Relaxed structures: P4/mmm Sr2Nb5O9(001) on Pnma IrSi(011)

7 cells of Sr2Nb5O9(001) on 3 of IrSi(011), with [210] along [11-1]; the film is strained by +1.4% and −4.1% in the plane and +0.9% along its normal. The learned potential PET-MAD placed the film on the substrate, for up to three pairs of terminations. DFT then relaxed up to 6 Å on each side of the interface, with the rest of the substrate held and the rest of the film rigid, and the same atoms of each slab alone.

The interface (48 Ir, 35 Nb, 63 O, 48 Si and 14 Sr atoms), relaxed in r2SCAN+rVV10:
208
Lattice="5.5291 7.0378 0 -11.0582 7.0378 0 0 0 35.84" pbc="T T F"
Si -4.554 4.537 6.711
Si 0.975 4.537 6.711
Si -9.27 8.051 6.707
Si -3.741 8.051 6.707
Si 1.788 8.051 6.707
Si -4.554 11.574 6.711
Ir -2.745 3.061 7.337
Ir -5.55 6.583 7.34
Ir -0.021 6.583 7.34
Ir -8.274 10.098 7.337
Ir -2.745 10.098 7.337
Ir -5.55 13.62 7.34
Ir 0.074 2.496 7.552
Ir -8.369 6.018 7.562
Ir -2.84 6.018 7.562
Ir 2.689 6.018 7.562
Ir -5.455 9.534 7.552
Ir 0.074 9.534 7.552
Si -6.577 4.549 8.216
Si -1.048 4.549 8.216
Si -7.247 8.07 8.211
Si -1.718 8.07 8.211
Si 3.811 8.07 8.211
Si -6.577 11.587 8.216
Si -3.796 2.49 9.358
Si 1.733 2.49 9.358
Si -4.504 6.008 9.363
Si 1.025 6.008 9.363
Si -3.796 9.528 9.358
Si -4.504 13.046 9.363
Ir 0.002 0.98 10.158
Ir -2.772 4.497 10.157
Ir 2.757 4.497 10.157
Ir -5.527 8.018 10.158
Ir 0.002 8.018 10.158
Ir -2.772 11.535 10.157
Ir -5.548 4.019 10.347
Ir -0.018 4.019 10.347
Ir -8.279 7.537 10.341
Ir -2.75 7.537 10.341
Ir 2.779 7.537 10.341
Ir -5.548 11.057 10.347
Si -1.775 2.514 11.167
Si -6.522 6.035 11.167
Si -0.993 6.035 11.167
Si 4.536 6.035 11.167
Si -7.304 9.552 11.167
Si -1.775 9.552 11.167
Si -3.766 3.948 12.24
Si 1.757 3.965 12.248
Si -10.059 7.468 12.233
Si -4.514 7.473 12.228
Si 1.034 7.458 12.238
Si -3.809 10.982 12.215
Ir -0.025 2.461 13.01
Ir -8.286 5.998 12.997
Ir -2.739 5.981 13.031
Ir -5.557 9.505 13.05
Ir -0.008 9.513 13.029
Ir 2.785 5.988 13.097
Ir -5.509 5.494 13.226
Ir 0.026 5.472 13.247
Ir -8.323 9.008 13.234
Ir -2.79 8.998 13.216
Ir -5.527 12.506 13.249
Ir -2.774 1.945 13.254
Si -1.762 11.039 13.911
Si -1.712 3.955 14.047
Si -6.562 7.514 13.987
Si -0.988 7.5 13.969
Si 4.487 7.505 14.041
Si -7.264 11.02 14.048
Si -3.821 5.42 15.15
Si -3.911 12.415 15.116
Si 0.981 1.907 15.169
Si -4.586 8.903 15.197
Si 1.177 8.935 15.179
Si 1.807 5.428 15.312
Ir -5.59 3.947 15.698
Ir -8.294 7.421 15.722
Ir -2.72 7.49 15.758
Ir -0.016 3.95 15.917
Ir -2.837 10.441 15.93
Ir -5.609 10.907 15.9
Ir -5.535 6.9 16.033
Ir 0.058 6.964 16.049
Ir 2.884 7.435 15.976
Ir -8.333 10.374 16.037
Ir -5.502 13.947 16.044
Ir -2.751 3.409 16.124
Si -1.002 9.003 16.361
Si -7.372 5.432 16.522
Si -1.741 5.484 16.46
Si -0.856 1.918 16.995
Si 3.922 5.311 17.02
Si -6.799 8.771 17.006
Sr -4.265 9.045 18.557
O -0.579 1.965 18.739
O -6.921 8.529 18.731
Sr -5.368 4.942 18.803
O 3.986 5.195 18.768
Sr -9.769 6.312 18.763
Sr 1.971 3.533 18.914
Sr 2.683 7.494 19.039
O 0.617 5.946 19.138
O -3.172 6.739 19.109
O -2.15 10.381 19.115
Sr -1.767 4.305 19.228
Sr -0.882 8.117 19.198
O 1.22 9.692 19.155
O -7.685 5.918 20.528
O -9.297 8.399 20.487
O -4.568 11.389 20.529
Nb -7.274 7.972 20.709
O 4.965 6.868 20.777
Nb -2.552 10.968 20.823
Nb -0.204 1.784 20.853
O 0.196 3.804 20.889
O -5.333 7.415 20.89
Nb -6.548 11.909 20.85
O -2.175 2.301 20.99
Nb -4.186 2.844 21.032
O -3.754 4.808 20.958
Nb 0.585 5.826 21.018
Nb -3.4 6.885 20.973
O -7.001 9.977 21.002
O 2.565 5.384 21.102
O -1.385 6.313 21.12
O -2.965 8.841 21.12
O 0.929 7.846 21.171
O -0.573 10.454 21.258
O -7.425 7.844 22.682
O -0.07 1.746 22.777
O -2.727 11.069 22.814
O -6.36 11.949 22.779
O -3.426 6.747 22.923
Sr -4.943 9.425 22.916
O -4.036 2.816 22.959
Sr 2.174 3.355 22.984
Sr -5.762 5.382 23.003
O 0.597 5.732 22.956
Sr -9.665 6.365 23.036
Sr 2.929 7.396 23.011
Sr -1.025 8.39 23.01
Sr -1.825 4.403 23.058
O -2.178 2.339 24.823
O 0.193 3.844 24.824
O -3.756 4.85 24.824
O 2.561 5.355 24.823
O -7.706 5.855 24.824
O -1.388 6.36 24.823
O 4.932 6.861 24.824
O -5.337 7.366 24.823
O 0.983 7.866 24.824
O -9.286 8.371 24.823
O -2.967 8.871 24.824
O -6.916 9.877 24.824
O -0.598 10.382 24.823
O -4.547 11.387 24.823
Nb -0.201 1.835 24.956
Nb -4.15 2.84 24.956
Nb 0.589 5.856 24.956
Nb -3.361 6.862 24.956
Nb -7.31 7.867 24.956
Nb -2.571 10.883 24.956
Nb -6.52 11.889 24.956
O 2.17 3.34 26.876
O -1.78 4.346 26.876
O -5.729 5.351 26.876
O -9.679 6.356 26.876
O 2.959 7.362 26.876
O -0.99 8.367 26.876
O -4.939 9.373 26.876
Nb -2.176 2.335 27.018
Nb 0.193 3.838 27.021
Nb -3.756 4.843 27.021
Nb 2.563 5.351 27.018
Nb -7.705 5.848 27.021
Nb -1.386 6.356 27.018
Nb 4.933 6.854 27.021
Nb -5.335 7.362 27.018
Nb 0.983 7.859 27.021
Nb -9.285 8.367 27.018
Nb -2.966 8.865 27.021
Nb -6.915 9.87 27.021
Nb -0.596 10.378 27.018
Nb -4.545 11.383 27.018
Nb -0.198 1.838 28.979
Nb -4.147 2.844 28.979
Nb 0.592 5.86 28.979
Nb -3.358 6.865 28.979
Nb -7.307 7.871 28.979
Nb -2.568 10.887 28.979
Nb -6.517 11.892 28.979
O -2.177 2.333 29.094
O 0.19 3.845 29.09
O -3.759 4.851 29.09
O 2.562 5.349 29.094
O -7.709 5.856 29.09
O -1.387 6.355 29.094
O 4.929 6.862 29.09
O -5.337 7.36 29.094
O 0.98 7.867 29.09
O -9.286 8.366 29.094
O -2.969 8.873 29.09
O -6.919 9.878 29.09
O -0.598 10.376 29.094
O -4.547 11.382 29.094

The strained slab of P4/mmm Sr2Nb5O9(001) alone (35 Nb, 63 O and 14 Sr atoms), relaxed in r2SCAN+rVV10:
112
Lattice="5.5291 7.0378 0 -11.0582 7.0378 0 0 0 24" pbc="T T F"
O 0.334 5.905 6.949
O -7.304 7.679 6.924
O -6.225 11.797 6.933
O -0.351 2.05 6.965
O -3.873 2.754 6.951
O -3.222 6.735 6.951
O -2.803 11.102 6.957
Sr 2.075 3.34 7.222
Sr -1.794 4.367 7.201
Sr -5.795 5.506 7.203
Sr -9.61 6.246 7.19
Sr 2.945 7.589 7.203
Sr -0.981 8.18 7.204
Sr -4.963 9.549 7.203
O 2.568 5.406 8.647
O -0.602 10.387 8.651
O 4.922 6.891 8.825
O -5.324 7.434 8.834
O -9.301 8.363 8.79
O -2.946 8.882 8.794
O -6.973 9.901 8.806
Nb -0.21 1.853 8.911
Nb -4.177 2.875 8.882
O -3.811 4.874 8.922
Nb 0.598 5.873 8.896
Nb -3.373 6.88 8.895
Nb -7.32 7.896 8.875
O 0.971 7.885 8.874
Nb -2.557 10.886 8.893
Nb -6.535 11.925 8.857
O 0.232 3.863 8.967
O -7.675 5.86 8.999
O -1.393 6.353 9.05
O -2.177 2.372 9.074
O -4.549 11.38 9.089
O -4.263 2.865 10.843
O -7.316 7.928 10.838
O -2.46 10.799 10.846
O -6.634 11.933 10.824
O -0.128 1.799 10.863
O 0.7 5.869 10.85
O -3.413 6.927 10.857
Sr -1.781 4.359 11.039
Sr 2.167 3.354 11.108
Sr -5.727 5.359 11.09
Sr -9.681 6.374 11.053
Sr 2.964 7.383 11.088
Sr -0.995 8.375 11.091
Sr -4.926 9.38 11.073
O -2.173 2.348 12.817
O 0.198 3.854 12.818
O -3.752 4.859 12.818
O 2.566 5.364 12.817
O -7.701 5.864 12.818
O -1.383 6.369 12.817
O 4.937 6.87 12.818
O -5.333 7.375 12.817
O 0.987 7.875 12.818
O -9.282 8.38 12.817
O -2.962 8.881 12.818
O -6.911 9.886 12.818
O -0.593 10.391 12.817
O -4.543 11.396 12.817
Nb -0.196 1.844 12.951
Nb -4.146 2.849 12.951
Nb 0.593 5.866 12.951
Nb -3.356 6.871 12.951
Nb -7.305 7.877 12.951
Nb -2.566 10.893 12.951
Nb -6.515 11.898 12.951
O 2.174 3.349 14.871
O -1.775 4.355 14.871
O -5.724 5.36 14.871
O -9.674 6.365 14.871
O 2.964 7.371 14.871
O -0.985 8.376 14.871
O -4.935 9.382 14.871
Nb -2.171 2.344 15.012
Nb 0.198 3.847 15.015
Nb -3.751 4.852 15.015
Nb 2.568 5.36 15.012
Nb -7.701 5.858 15.015
Nb -1.381 6.366 15.012
Nb 4.937 6.863 15.015
Nb -5.331 7.371 15.012
Nb 0.988 7.868 15.015
Nb -9.28 8.376 15.012
Nb -2.962 8.874 15.015
Nb -6.911 9.879 15.015
Nb -0.591 10.387 15.012
Nb -4.541 11.393 15.012
Nb -0.193 1.847 16.973
Nb -4.143 2.853 16.973
Nb 0.597 5.869 16.973
Nb -3.353 6.875 16.973
Nb -7.302 7.88 16.973
Nb -2.563 10.896 16.973
Nb -6.512 11.902 16.973
O -2.172 2.342 17.088
O 0.195 3.855 17.085
O -3.755 4.86 17.085
O 2.567 5.358 17.088
O -7.704 5.865 17.085
O -1.383 6.364 17.088
O 4.934 6.871 17.085
O -5.332 7.369 17.088
O 0.985 7.876 17.085
O -9.281 8.375 17.088
O -2.965 8.882 17.085
O -6.914 9.887 17.085
O -0.593 10.386 17.088
O -4.542 11.391 17.088

The strained slab of P4/mmm Sr2Nb5O9(001) alone (35 Nb, 63 O and 14 Sr atoms), relaxed in r2SCAN+rVV10:
112
Lattice="5.5291 7.0378 0 -11.0582 7.0378 0 0 0 24" pbc="T T F"
O -1.56 1.97 6.938
O 0.81 3.477 6.936
O -3.139 4.482 6.936
O 3.179 4.987 6.938
O -7.089 5.488 6.936
O -0.77 5.992 6.938
O -4.719 6.997 6.938
O 1.6 7.499 6.936
O -8.669 8.003 6.938
O -2.35 8.504 6.936
O -6.299 9.509 6.936
O 0.02 10.014 6.938
O -3.929 11.019 6.938
O -5.509 13.531 6.936
Nb -1.164 3.981 7.029
Nb -5.114 4.987 7.029
Nb -9.063 5.992 7.029
Nb 3.575 6.997 7.029
Nb -0.374 8.003 7.029
Nb -4.324 9.008 7.029
Nb -8.273 10.014 7.029
Nb -1.559 1.97 8.999
Nb 0.81 3.478 9.001
Nb -3.139 4.484 9.001
Nb 3.18 4.986 8.999
Nb -7.089 5.489 9.001
Nb -0.77 5.992 8.999
Nb -4.719 6.997 8.999
Nb 1.6 7.5 9.001
Nb -8.668 8.002 8.999
Nb -2.349 8.505 9.001
Nb -6.299 9.511 9.001
Nb 0.02 10.013 8.999
Nb -3.929 11.019 8.999
Nb -5.509 13.532 9.001
O 0.415 1.468 9.104
O -3.534 2.473 9.104
O 1.205 5.489 9.104
O -2.744 6.495 9.104
O -6.694 7.5 9.104
O -1.954 10.516 9.104
O -5.904 11.521 9.104
Nb -1.165 3.981 11.044
Nb -5.114 4.986 11.044
Nb -9.063 5.991 11.044
Nb 3.574 6.997 11.044
Nb -0.375 8.002 11.044
Nb -4.324 9.008 11.044
Nb -8.274 10.013 11.044
O -1.56 1.97 11.186
O 0.81 3.479 11.186
O -3.139 4.484 11.186
O 3.179 4.986 11.186
O -7.089 5.489 11.186
O -0.77 5.992 11.186
O -4.719 6.997 11.186
O 1.6 7.5 11.186
O -8.669 8.002 11.186
O -2.349 8.506 11.186
O -6.299 9.511 11.186
O 0.02 10.013 11.186
O -3.929 11.018 11.186
O -5.509 13.533 11.186
Sr 0.415 1.472 12.933
Sr -3.534 2.477 12.933
Sr 1.205 5.493 12.933
Sr -2.745 6.499 12.933
Sr -6.694 7.504 12.933
Sr -1.955 10.52 12.933
Sr -5.904 11.526 12.933
O -1.165 3.977 13.148
O -5.114 4.982 13.148
O -9.063 5.987 13.148
O 3.574 6.993 13.148
O -0.375 7.998 13.148
O -4.324 9.004 13.148
O -8.274 10.009 13.148
O -1.556 1.968 15.119
O 0.812 3.481 15.118
Nb -1.162 3.982 15.112
O -3.137 4.486 15.118
Nb -5.112 4.987 15.112
O 3.184 4.984 15.119
O -7.087 5.492 15.118
Nb -9.061 5.992 15.112
O -0.766 5.99 15.119
O -4.715 6.995 15.119
Nb 3.577 6.998 15.112
O 1.602 7.503 15.118
O -8.664 8 15.119
Nb -0.372 8.003 15.112
O -2.347 8.508 15.118
Nb -4.322 9.009 15.112
O -6.297 9.513 15.118
Nb -8.271 10.014 15.112
O 0.024 10.011 15.119
O -3.925 11.017 15.119
O -5.507 13.535 15.118
Sr 0.422 1.472 16.788
Sr -3.528 2.477 16.788
Sr 1.212 5.493 16.788
Sr -2.738 6.498 16.788
Sr -6.687 7.504 16.788
Sr -1.948 10.52 16.788
Sr -5.897 11.525 16.788
O -1.171 3.969 17.083
O -5.12 4.974 17.083
O -9.069 5.98 17.083
O 3.569 6.985 17.083
O -0.381 7.99 17.083
O -4.33 8.996 17.083
O -8.279 10.001 17.083
